Relaxed crystal structures

Na3Cd2TaO6 (C2/m), relaxed in r2SCAN:
{"group": "C2/m", "cell": {"a": 5.677, "b": 9.775, "c": 5.751, "beta": 109.82}, "sites": [["Na", "2a", 0, 0, 0], ["Na", "4g", 0, 0.3302, 0], ["Cd", "4h", 0, 0.1667, 0.5], ["Ta", "2d", 0, 0.5, 0.5], ["O", "4i", 0.2801, 0, 0.7103], ["O", "8j", 0.218, 0.3537, 0.7177]]}

Na5TaO5 (C2/c), relaxed in r2SCAN:
{"group": "C2/c", "cell": {"a": 6.265, "b": 10.195, "c": 10.146, "beta": 109.52}, "sites": [["Ta", "4e", 0, 0.1578, 0.25], ["Na", "4e", 0, 0.5803, 0.25], ["Na", "8f", 0.1626, 0.0913, 0.5787], ["Na", "8f", 0.6285, 0.1352, 0.5491], ["O", "4e", 0, 0.3434, 0.25], ["O", "8f", 0.8486, 0.1431, 0.3953], ["O", "8f", 0.2636, 0.0787, 0.3819]]}

Cs2NaTaO4 (P21/m), relaxed in r2SCAN:
{"group": "P2_1/m", "cell": {"a": 6.202, "b": 6.32, "c": 8.547, "beta": 92.85}, "sites": [["Cs", "2e", 0.1812, 0.25, 0.6867], ["Cs", "2e", 0.7013, 0.25, -0.0121], ["Na", "2e", 0.6396, 0.25, 0.4806], ["Ta", "2e", 0.2108, 0.25, 0.2564], ["O", "2e", 0.2018, 0.25, 0.039], ["O", "2e", 0.9311, 0.25, 0.3254], ["O", "4f", 0.3621, 0.0151, 0.3316]]}

CsNa2TaO4 (P3121), relaxed in r2SCAN:
{"group": "P3_121", "cell": {"a": 5.881, "c": 14.722}, "sites": [["Cs", "3a", 0.4034, 0, "1/3"], ["Ta", "3b", 0.2801, 0, "5/6"], ["Na", "6c", 0.6578, 0.5912, 0.247], ["O", "6c", 0.9703, 0.4485, 0.2689], ["O", "6c", 0.298, 0.2465, 0.1706]]}

Na3Ca2TaO6 (Fddd), relaxed in r2SCAN:
{"group": "Fddd", "origin": 2, "cell": {"a": 6.572, "b": 9.461, "c": 19.594}, "sites": [["Ta", "8a", 0.125, 0.125, 0.125], ["Ca", "16g", 0.125, 0.125, 0.2944], ["Na", "16g", 0.125, 0.625, 0.2884], ["Na", "8b", 0.125, 0.625, 0.125], ["O", "16f", 0.125, 0.3375, 0.125], ["O", "32h", 0.0908, 0.3712, 0.3014]]}

Cs2Na3TaO5 (C2/c), relaxed in r2SCAN:
{"group": "C2/c", "cell": {"a": 6.533, "b": 10.747, "c": 11.553, "beta": 113.1}, "sites": [["Ta", "4e", 0, 0.1667, 0.25], ["Na", "4e", 0, 0.5789, 0.25], ["Na", "8f", 0.1964, 0.1286, 0.5548], ["Cs", "8f", 0.7468, 0.1202, 0.5937], ["O", "4e", 0, 0.3448, 0.25], ["O", "8f", 0.8969, 0.0804, 0.3624], ["O", "8f", 0.3123, 0.1645, 0.3817]]}

Cs3Na2TaO5 (C2/c), relaxed in r2SCAN:
{"group": "C2/c", "cell": {"a": 7.593, "b": 10.969, "c": 12.165, "beta": 119.98}, "sites": [["Ta", "4e", 0, 0.1544, 0.25], ["Cs", "4e", 0, 0.5912, 0.25], ["Na", "8f", 0.1866, 0.1363, 0.5527], ["Cs", "8f", 0.7131, 0.1187, 0.6058], ["O", "4e", 0, 0.3311, 0.25], ["O", "8f", 0.9314, 0.0603, 0.3546], ["O", "8f", 0.2921, 0.1598, 0.3912]]}

Cs3Na2TaO5 (P-1), relaxed in r2SCAN:
{"group": "P-1", "cell": {"a": 6.435, "b": 6.165, "c": 13.044, "alpha": 102.36, "beta": 99.44, "gamma": 118.33}, "sites": [["Ta", "2i", 0.8299, 0.1379, 0.2748], ["Na", "2i", 0.4446, 0.5511, 0.2823], ["Na", "2i", 0.0588, 0.3288, 0.5487], ["Cs", "2i", 0.6129, 0.8458, 0.5698], ["Cs", "2i", -0.0355, 0.331, 0.8375], ["Cs", "2i", 0.6402, 0.8043, 0.9552], ["O", "2i", 0.6687, 0.3284, 0.279], ["O", "2i", 0.8225, 0.9614, 0.3808], ["O", "2i", 0.0184, 0.1677, 0.1734], ["O", "2i", 0.1481, 0.4667, 0.3893], ["O", "2i", 0.5366, 0.8102, 0.1665]]}

Cs3Na2TaO5 (Cc), relaxed in r2SCAN:
{"group": "Cc", "cell": {"a": 6.725, "b": 12.199, "c": 12.321, "beta": 114.46}, "sites": [["Ta", "4a", 0, 0.1536, 0.25], ["Na", "4a", -0.0013, 0.6146, 0.2387], ["Na", "4a", 0.2012, 0.1722, 0.5402], ["Cs", "4a", 0.7419, 0.1144, 0.5774], ["Cs", "4a", 0.3459, 0.0976, 0.8726], ["Cs", "4a", 0.8946, 0.1196, 0.9325], ["O", "4a", 0.016, 0.3033, 0.2148], ["O", "4a", 0.8784, 0.1254, 0.3647], ["O", "4a", 0.1092, 0.0488, 0.1712], ["O", "4a", 0.3005, 0.1521, 0.3823], ["O", "4a", 0.6952, 0.1418, 0.1177]]}
